Relaxed crystal structures

Y2Ni15Ag2 (R-3m), relaxed in r2SCAN:
{"group": "R-3m", "cell": {"a": 8.388, "c": 12.047}, "sites": [["Y", "6c", 0, 0, 0.3477], ["Ag", "6c", 0, 0, 0.1056], ["Ni", "9d", 0.5, 0, 0.5], ["Ni", "18f", 0.3038, 0, 0], ["Ni", "18h", 0.4968, 0.5032, 0.1559]]}
